Relaxed surfaces of LaTaO4 (P2/c)

Miller indices refer to the conventional cell with roughly a = 5.3 Å, b = 5.7 Å, c = 5.5 Å, beta = 96.3°. A slab's termination, or an adsorbate's site, needn't be the most stable one. Unless it was free, the lattice is the bulk crystal's, which may come from another functional.

A (010) slab (4 La, 16 O and 4 Ta atoms), relaxed in r2SCAN:
24
Lattice="5.3215 0 0 -0.6372 5.4417 0 0 0 25.9158" pbc="T T F"
O 1.193 3.079 7.809
O 3.173 5.083 7.809
La -0.159 1.36 8.626
Ta 2.183 4.081 8.985
O 3.554 2.786 9.67
O 0.812 5.376 9.67
O 3.822 0.057 10.495
O 1.181 2.664 10.495
Ta 2.501 1.36 11.16
La -0.478 4.081 11.602
O 1.33 0.581 12.374
O 3.672 2.14 12.374
O 1.012 3.301 13.541
O 3.354 4.861 13.541
La -0.159 1.36 14.314
Ta 2.183 4.081 14.755
O 3.503 2.778 15.421
O 0.863 5.385 15.421
O 3.872 0.065 16.246
O 1.131 2.655 16.246
Ta 2.501 1.36 16.931
La -0.478 4.081 17.29
O 1.511 0.358 18.107
O 3.491 2.362 18.107

A (11-1) slab (8 La, 32 O and 8 Ta atoms), relaxed in r2SCAN:
48
Lattice="7.1801 0 0 -3.4717 7.0001 0 0 0 27.8234" pbc="T T F"
O 0.525 4.282 7.767
O 3.189 1.364 8.165
O 4.656 3.796 8.263
O 5.925 0.904 8.649
O -2.135 6.297 8.805
La 1.001 1.727 8.884
Ta -0.779 4.877 8.929
La 2.767 5.403 8.97
Ta 4.519 2.096 9.155
O -0.826 3.286 10.013
O 0.537 5.779 9.95
O 2.722 3.206 10.104
O 4.359 1.591 11.084
O 0.977 1.375 11.289
O 3.2 6.032 11.335
Ta 2.65 2.633 12.005
O -1.358 5.49 12.107
La 0.932 6.372 12.225
La -0.927 2.987 12.363
O 1.324 3.871 12.43
Ta -2.663 6.768 12.463
O 2.497 0.979 13.144
O 3.988 3.387 13.078
O 6.276 0.784 13.411
O -2.804 6.245 14.412
O -0.517 3.642 14.746
O 0.974 6.05 14.679
Ta 6.135 0.261 15.36
O 2.148 3.158 15.394
La 4.398 4.042 15.46
La 2.54 0.657 15.598
O 4.83 1.539 15.717
Ta 0.821 4.397 15.819
O 0.271 0.997 16.489
O 2.495 5.654 16.534
O -0.887 5.439 16.739
O 0.749 3.823 17.719
O 4.298 3.743 17.811
O 2.935 1.25 17.873
Ta -1.048 4.933 18.668
La 0.705 1.626 18.854
Ta 4.251 2.152 18.894
La 2.47 5.302 18.939
O 5.607 0.732 19.018
O -2.453 6.125 19.175
O -1.185 3.234 19.561
O 0.283 5.665 19.659
O 2.946 2.747 20.056

A (010) slab (6 La, 24 O and 6 Ta atoms), relaxed in r2SCAN with the first 16 atoms held:
36
Lattice="5.3215 0 0 -0.6372 5.4417 0 0 0 31.6372" pbc="T T F"
O 1.307 0.63 12.374
O 3.696 2.091 12.374
O 0.988 3.351 13.541
O 3.378 4.812 13.541
La -0.159 1.36 14.294
Ta 2.183 4.081 14.783
O 3.508 2.75 15.461
O 0.857 5.413 15.461
O 3.827 0.029 16.176
O 1.176 2.692 16.176
Ta 2.501 1.36 16.854
La -0.478 4.081 17.343
O 1.307 0.63 18.096
O 3.696 2.091 18.096
O 0.988 3.351 19.263
O 3.378 4.812 19.263
O 1.186 3.087 7.812
O 3.18 5.076 7.812
La -0.159 1.36 8.627
Ta 2.183 4.081 8.991
O 3.551 2.776 9.675
O 0.815 5.386 9.675
O 3.817 0.043 10.494
O 1.186 2.677 10.494
Ta 2.501 1.36 11.151
La -0.478 4.081 11.613
La -0.159 1.36 20.024
Ta 2.183 4.081 20.486
O 3.498 2.764 21.144
O 0.867 5.398 21.144
O 3.869 0.055 21.962
O 1.134 2.666 21.962
Ta 2.501 1.36 22.646
La -0.478 4.081 23.01
O 1.504 0.366 23.825
O 3.499 2.355 23.825
